Relaxed structures: amorphous Ti90Pb10 oxide

A learned potential made each cell by melting and quenching, and DFT then relaxed it at 0 K.

A cell of the glass, with its volume free (O65Pb3Ti31), relaxed in r2SCAN+rVV10:
99
Lattice="10.479 0 0 0 10.479 0 0 0 10.479" pbc="T T T"
Ti 9.94 0.783 0.07
Ti 5.634 9.975 0.473
O 0.96 10.389 0.494
O 1.787 8 0.573
O 5.785 1.259 0.71
Pb 6.735 4.101 0.775
O 1.786 3.093 0.867
O 9.77 8.038 1.022
O 6.884 8.49 1.035
Ti 2.773 9.749 1.335
O 9.673 2.157 1.386
Ti 10.37 3.862 1.442
O 8.746 10.475 1.414
O 4.407 8.697 1.482
O 3.327 0.915 1.94
O 0.624 5.718 1.925
O 5.561 6.002 1.883
O 8.647 4.534 1.996
Ti 0.834 7.613 2.185
Ti 8.588 8.868 2.317
Ti 2.69 2.706 2.375
O 4.601 3.202 2.435
Ti 5.681 7.711 2.523
Ti 5.54 1.532 2.613
O 7.205 2.119 2.748
O 2.861 4.725 2.817
O 5.86 10.148 2.797
O 7.815 7.104 2.867
O 2.205 8.986 2.887
Ti 8.838 1.287 3.094
O 0.806 3.318 3.082
Ti 4.618 5.073 3.319
O 10.153 8.599 3.303
Ti 8.116 5.487 3.557
O 4.189 7.031 3.604
Ti 1.276 5.141 3.735
O 1.535 6.913 3.866
O 8.278 10.147 3.873
O 0.164 0.616 4.026
O 6.458 4.679 3.983
O 2.481 2.003 4.162
O 9.864 5.328 4.234
O 9.226 2.584 4.328
O 6.288 8.188 4.377
O 5.179 1.348 4.604
Ti 2.925 8.089 4.553
Ti 5.796 9.979 4.728
Ti 0.528 2.24 4.832
O 3.989 9.581 4.951
O 4.343 4.79 5.116
Ti 10.141 9.523 5.103
O 1.415 4.307 5.426
O 9.059 8.079 5.492
Ti 3.5 1.387 5.594
O 7.883 5.802 5.568
O 1.35 8.821 5.679
Ti 6.111 4.921 5.969
O 2.987 6.751 5.972
Ti 7.389 7.796 5.998
Ti 9.937 5.039 6.101
O 1.5 1.372 6.308
O 6.818 9.676 6.317
O 3.696 2.898 6.496
O 0.418 6.403 6.632
O 5.839 6.749 6.553
O 10.044 3.1 6.664
Ti 2.971 4.753 6.719
O 9.451 10.353 6.652
O 6.85 3.529 6.883
O 4.209 0.538 7.235
Ti 1.658 7.633 7.237
O 4.634 4.948 7.583
O 3.617 8.54 7.558
O 8.918 5.022 7.681
Ti 4.443 6.945 7.792
Ti 8.085 10.098 7.809
Ti 1.095 2.271 7.918
Ti 8.499 2.963 7.944
O 7.832 8.034 7.942
O 7.53 1.353 8.059
O 1.918 3.911 8.08
O 2.638 6.297 8.231
Pb 5.203 2.391 8.289
O 1.415 9.11 8.446
Ti 3.098 10.172 8.446
O 2.213 1.273 8.87
O 10.032 1.924 8.985
O 10.43 7.02 9.065
Ti 9.253 5.564 9.361
O 5.349 7.14 9.362
O 6.524 9.705 9.367
O 9.338 9.81 9.408
O 8.167 3.686 9.535
Ti 6.981 7.819 9.612
Ti 0.282 8.569 9.917
O 3.879 10.03 10.058
O 0.073 4.569 10.19
O 7.828 6.265 10.218
Pb 2.34 5.196 10.298

A cell of the glass, with its volume free (O66Pb4Ti31), relaxed in r2SCAN+rVV10:
101
Lattice="10.7116 0 0 0 10.7116 0 0 0 10.7116" pbc="T T T"
O 2.784 8.984 0.034
O 8.571 9.27 0.338
O 10.116 4.151 0.397
Ti 4.524 8.072 0.377
Ti 3.766 4.797 0.604
O 8.033 2.839 0.769
O 6.702 4.875 0.751
O 0.921 6.565 0.788
O 6.48 7.523 0.902
O 2.028 0.87 1.025
Ti 9.736 2.16 1.098
O 4.668 3.213 1.223
Pb 4.38 0.501 1.361
O 0.407 9.406 1.39
Ti 0.952 4.711 1.5
Ti 6.381 3.117 1.738
O 4.531 6.207 1.949
Ti 9.295 9.699 1.912
O 0.567 2.858 2.027
Ti 6.497 6.111 2.136
O 4.454 8.807 2.065
Ti 0.652 7.63 2.176
O 9.249 0.852 2.3
O 2.647 4.685 2.263
O 6.455 1.405 2.5
O 9.588 7.984 2.665
Ti 1.665 1.473 2.815
O 8.072 6.156 3.018
O 0.378 5.878 3.12
O 2.218 7.949 3.094
O 6.424 4.203 3.211
O 7.866 9.498 3.234
O 3.011 2.419 3.358
Ti 4.236 7.485 3.378
O 2.679 10.63 3.483
O 6.049 7.395 3.771
Ti 7.233 0.46 3.916
Ti 8.122 7.708 3.978
O 9.245 3.598 4.056
Ti 3.122 4.272 4.162
O 0.238 9.676 4.171
O 0.428 1.572 4.262
Ti 2.067 9.316 4.46
O 3.577 6.083 4.59
Ti 7.582 3.843 4.687
O 5.896 10.335 4.705
O 1.395 4.182 4.908
O 6.883 2.109 5.021
Ti 0.266 6.057 4.978
O 4.363 3.616 5.145
O 3.846 8.595 5.071
O 9.511 7.229 5.175
O 8.703 0.426 5.323
Ti 10.597 3.131 5.375
Ti 10.61 0.171 5.482
Pb 4.149 1.412 5.49
O 1.436 7.236 5.567
O 7.559 5.317 5.784
O 7.444 8.407 5.817
Ti 5.604 8.831 5.991
O 1.766 10.375 6.09
Ti 3.244 6.929 6.35
O 8.7 3.14 6.45
O 10.387 4.881 6.395
O 0.307 1.877 6.635
Ti 7.894 1.549 6.707
O 10.328 9.384 6.831
O 5.031 7.182 6.874
Ti 8.915 8.227 6.973
Ti 8.656 5.011 7.209
O 5.444 9.878 7.359
O 3.162 5.615 7.549
O 3.467 2.488 7.574
O 5.783 4.353 7.566
O 6.304 1.609 7.657
O 2.467 8.223 7.735
O 9.21 6.671 7.801
Ti 1.354 9.61 7.81
O 8.988 0.743 7.92
Ti 4.956 2.847 8.433
Ti 5.029 5.741 8.374
Pb 1.426 2.447 8.628
O 8.127 8.93 8.562
O 2.011 0.255 8.903
O 8.352 4.21 8.852
Ti 5.895 0.076 9.031
O 6.469 6.664 9.072
Pb 1.533 6.471 9.227
O 0.178 9.351 9.349
Ti 9.042 10.487 9.461
O 4.526 4.22 9.621
O 4.819 1.344 9.709
O 7.406 0.479 9.91
Ti 7.59 7.709 10.076
O 5.411 9.281 10.067
O 3.855 6.517 10.177
O 10.202 1.009 10.473
O 2.079 4.431 10.648
Ti 8.432 4.641 10.567
O 8.766 6.469 10.567
Ti 1.456 10.152 10.646

A cell of the glass, with its volume free (O65Pb3Ti31), relaxed in r2SCAN+rVV10:
99
Lattice="10.4507 0 0 0 10.4507 0 0 0 10.4507" pbc="T T T"
O 8.611 4.618 0.095
Ti 4.178 10.022 0.103
Ti 0.328 1.452 0.209
Ti 1.233 8.254 0.342
Ti 4.237 4.134 0.472
O 5.133 8.382 0.45
Ti 1.242 4.859 0.664
O 1.885 6.651 0.718
O 0.229 3.255 0.898
O 4.556 5.913 0.925
O 9.094 0.65 0.997
Ti 7.28 1.208 0.967
O 2.709 9.175 1.037
O 3.779 0.933 1.179
O 7.376 9.421 1.492
O 1.137 0.851 1.796
O 2.605 4.151 1.769
O 7.641 2.962 1.87
Ti 9.181 3.94 1.982
O 0.026 5.502 2.049
O 0.459 8.571 2.135
O 4.911 3.59 2.233
Ti 9.228 9.439 2.166
Ti 2.682 0.197 2.445
O 6.313 1.09 2.389
O 8.781 7.657 2.826
O 8.017 5.1 2.89
Pb 4.342 7.319 2.929
O 4.646 9.719 2.958
Ti 6.492 3.944 3.161
Ti 0.022 6.934 3.239
Ti 3.129 3.504 3.409
Ti 6.324 9.945 3.396
O 9.705 2.974 3.463
O 3.152 1.744 3.602
O 8.801 10.2 3.686
O 5.954 5.62 3.819
O 6.509 8.102 3.832
O 2.509 9.432 4.044
Ti 7.595 6.625 4.066
O 1.739 6.647 4.154
O 1.519 3.805 4.567
O 9.583 6.176 4.644
O 3.778 4.641 4.727
O 6.274 0.524 4.938
O 6.53 3.227 4.873
O 0.595 0.972 5.015
O 0.127 8.605 4.977
Ti 10.367 2.694 5.051
Ti 1.902 8.286 5.234
Ti 9.726 10.194 5.442
Pb 3.799 0.662 5.617
Ti 2.189 5.256 5.553
O 8.799 1.561 5.782
O 7.551 6.225 5.908
Ti 7.071 1.803 5.981
O 3.267 7.042 6.157
O 8.161 9.277 6.201
O 9.814 4.021 6.276
O 5.105 8.959 6.283
Pb 5.637 4.922 6.432
Ti 9.353 5.769 6.513
O 0.869 6.233 6.737
O 2.417 9.342 6.766
O 2.09 1.639 7.206
Ti 6.719 9.279 7.208
O 2.535 4.505 7.282
O 4.49 2.58 7.358
O 0.018 10.078 7.356
O 6.302 0.618 7.465
Ti 3.893 8.27 7.471
O 7.02 2.966 7.589
O 9.278 7.27 7.904
Ti 1.671 0.155 8.231
O 8.389 5.104 8.154
Ti 2.927 2.923 8.342
Ti 1.791 6.086 8.438
O 5.741 8.113 8.464
Ti 9.743 8.863 8.625
Ti 5.745 1.95 8.707
O 3.629 6.789 8.733
O 1.298 7.896 8.844
O 3.464 9.932 8.842
O 7.967 9.444 8.884
Ti 8.321 3.405 9.036
O 9.588 2.227 9.196
O 5.415 4.796 9.408
O 0.359 5.448 9.438
O 1.812 1.702 9.546
Ti 8.893 6.203 9.618
O 4.278 2.532 9.771
O 2.629 4.444 9.763
Ti 5.23 6.536 9.766
O 0.549 10.061 9.795
O 6.965 2.524 10.02
O 5.974 0.263 10.095
O 7.179 6.928 10.159
Ti 6.865 8.79 10.289
O 9.653 7.901 10.372

A cell of the glass, with its volume free (O66Pb4Ti31), relaxed in r2SCAN+rVV10:
101
Lattice="10.6529 0 0 0 10.6529 0 0 0 10.6529" pbc="T T T"
O 9.808 2.521 0.14
Ti 9.259 0.613 0.208
O 5.442 5.376 0.31
O 7.864 5.978 0.323
Ti 9.381 7.69 0.33
O 2.796 10.302 0.273
O 2.539 4.905 0.426
O 0.779 8.255 0.384
O 2.225 2.348 0.504
O 10.544 5.955 0.501
Ti 1.84 6.798 0.666
O 9.503 9.533 0.828
O 6.335 10.41 0.894
Ti 1.062 9.984 0.966
O 4.55 1.544 1.285
Ti 6.417 1.666 1.611
Ti 6.855 4.983 1.619
O 3.326 7.413 1.558
O 0.152 0.839 1.718
O 8.331 1.343 1.761
Ti 2.345 3.47 1.922
Ti 9.696 2.675 2.013
O 0.592 3.872 2.162
O 8.761 4.306 2.171
Pb 4.28 9.606 2.229
O 6.244 3.403 2.351
Ti 10.195 5.631 2.387
O 9.375 7.324 2.352
O 1.364 6.305 2.493
O 1.337 9.601 2.747
O 3.673 4.611 2.815
O 6.54 6.093 3.014
O 6.356 8.942 3.109
Ti 3.113 6.298 3.174
O 6.338 1.013 3.425
Ti 10.64 0.066 3.526
O 2.402 2.385 3.453
O 9.089 9.785 3.707
O 10.285 1.992 3.77
O 4.264 7.572 3.982
Ti 6.07 7.459 4.124
O 9.988 5.885 4.257
Ti 7.14 10.3 4.3
Pb 4.979 3.008 4.359
Ti 9.451 7.797 4.384
Ti 1.239 2.272 4.845
O 2.307 6.069 4.811
O 1.021 0.408 5.041
O 7.656 8.336 5.031
O 0.226 8.341 5.191
O 8.999 3.598 5.423
O 5.501 10.162 5.434
Pb 2.454 9.003 5.477
O 6.612 4.364 5.724
O 7.992 0.473 5.753
O 0.968 3.982 5.762
Ti 10.041 4.981 5.959
O 2.633 2.062 6.113
O 5.941 7.015 6.064
O 9.076 6.853 6.314
O 4.087 4.482 6.386
Ti 2.346 5.504 6.488
Ti 7.899 3.513 6.883
Ti 5.653 5.352 6.919
O 3.192 7.095 6.944
Ti 7.546 7.895 6.918
O 0.687 6.119 7.143
O 5.023 1.875 7.168
Ti 5.215 10.579 7.161
O 9.067 9.101 7.292
Ti 8.586 0.249 7.424
O 10.278 1.016 7.453
Ti 3.388 2.722 7.547
Ti 10.476 7.784 7.525
O 9.167 4.523 7.684
O 1.156 9.153 7.682
O 3.841 9.529 7.674
O 6.691 9.549 7.739
O 7.641 1.931 7.839
O 6.435 4.096 8.189
O 7.176 6.606 8.171
Ti 1.038 0.253 8.276
O 2.577 4.359 8.304
Ti 3.792 7.795 8.538
O 2.536 1.36 8.619
O 4.799 6.082 8.644
Ti 6.164 2.396 8.994
O 9.907 7.437 9.145
O 5.325 0.59 9.28
O 8.176 0.119 9.469
O 4.35 3.076 9.525
Pb 0.096 4.244 9.501
O 2.606 6.973 9.579
Ti 3.807 4.87 9.766
O 5.243 8.277 9.783
O 0.327 0.188 9.892
Ti 6.485 6.7 9.88
Ti 6.527 9.765 9.928
O 7.633 8.233 10.306
Ti 3.53 1.3 10.452
O 6.857 2.549 10.604

A cell of the glass, with its volume free (O66Pb4Ti31), relaxed in r2SCAN+rVV10:
101
Lattice="10.5913 0 0 0 10.5913 0 0 0 10.5913" pbc="T T T"
Ti 3.418 5.856 0.061
O 10.574 4.079 0.331
O 8.973 0.878 0.511
Ti 6.501 4.448 0.517
O 2.789 7.441 0.484
O 6.283 7.987 0.548
O 0.251 10.19 0.682
O 6.289 0.912 0.766
Ti 1.591 8.847 0.776
O 8.026 3.313 1.027
O 8.778 9 1.276
O 3.031 4.774 1.459
Ti 3.708 2.974 1.645
O 2.018 2.087 1.678
O 9.391 5.817 1.688
O 2.712 9.668 1.934
O 5.484 3.781 1.973
Ti 9.65 3.888 2.065
Ti 9.634 0.263 2.175
O 6.712 5.822 2.213
O 0.507 8.124 2.243
Ti 9.36 7.511 2.293
Ti 6.107 7.672 2.286
O 10.178 2.046 2.44
Ti 6.104 0.688 2.471
O 5.455 9.551 2.688
O 4.457 1.503 2.761
O 4.433 7.306 2.94
O 7.941 0.35 3.058
O 0.59 4.243 3.231
Ti 1.323 2.597 3.314
O 7.672 8.005 3.297
Ti 3.663 9.061 3.384
Ti 6.761 4.507 3.532
O 8.55 4.135 3.556
O 3.11 3.238 3.698
O 6.634 2.408 3.778
O 10.569 10.326 3.77
Pb 2.983 5.657 3.874
O 9.821 7.361 4.213
O 2.26 7.964 4.209
Ti 0.593 8.605 4.269
Ti 4.713 2.436 4.465
Ti 7.595 1.037 4.839
O 3.492 10.17 4.774
O 5.346 4.254 4.874
O 1.218 1.815 4.988
O 7.29 5.85 4.961
O 5.613 0.742 5.057
O 9.161 1.825 5.192
Ti 7.656 7.831 5.173
O 5.891 7.993 5.443
Pb 9.642 5.127 5.469
O 7.968 9.825 5.538
Ti 0.046 0.535 5.826
O 3.69 2.02 5.992
O 0.51 9.324 6.002
O 1.913 4.608 6.237
Ti 4.322 0.21 6.354
Ti 6.305 4.91 6.574
O 3.763 6.576 6.629
O 8.856 7.508 6.638
Ti 1.886 2.764 6.671
O 7.865 3.992 6.737
O 7.208 1.44 6.853
O 0.078 2.953 7.075
Ti 4.963 7.931 7.099
O 1.524 0.64 7.213
O 3.412 9.216 7.163
O 5.852 9.746 7.204
O 9.481 0.574 7.295
Ti 8.917 2.465 7.279
Ti 2.278 5.973 7.428
Ti 7.584 10.379 7.405
O 5.134 3.957 7.543
O 6.371 6.47 7.611
O 1.184 7.464 7.595
Ti 1.633 9.488 7.854
O 4.573 1.022 8.246
Ti 9.853 7.5 8.166
O 2.598 2.892 8.309
O 9.888 5.657 8.385
Ti 4.448 2.718 8.739
O 10.358 9.329 8.729
O 5.016 7.974 8.956
O 8.807 2.609 9.053
O 2.586 5.411 9.104
O 8.139 8.149 9.134
O 7.688 0.079 9.268
Ti 6.627 7.077 9.51
O 2.199 9.604 9.608
O 6.213 3.108 9.824
Pb 0.976 2.066 10.123
Pb 4.565 9.958 10.061
O 7.77 5.642 10.17
Ti 9.718 5.603 10.236
Ti 9.158 9.68 10.157
Ti 7.635 1.891 10.278
O 5.24 5.649 10.328
O 10.399 7.275 10.288
O 3.823 2.551 10.512
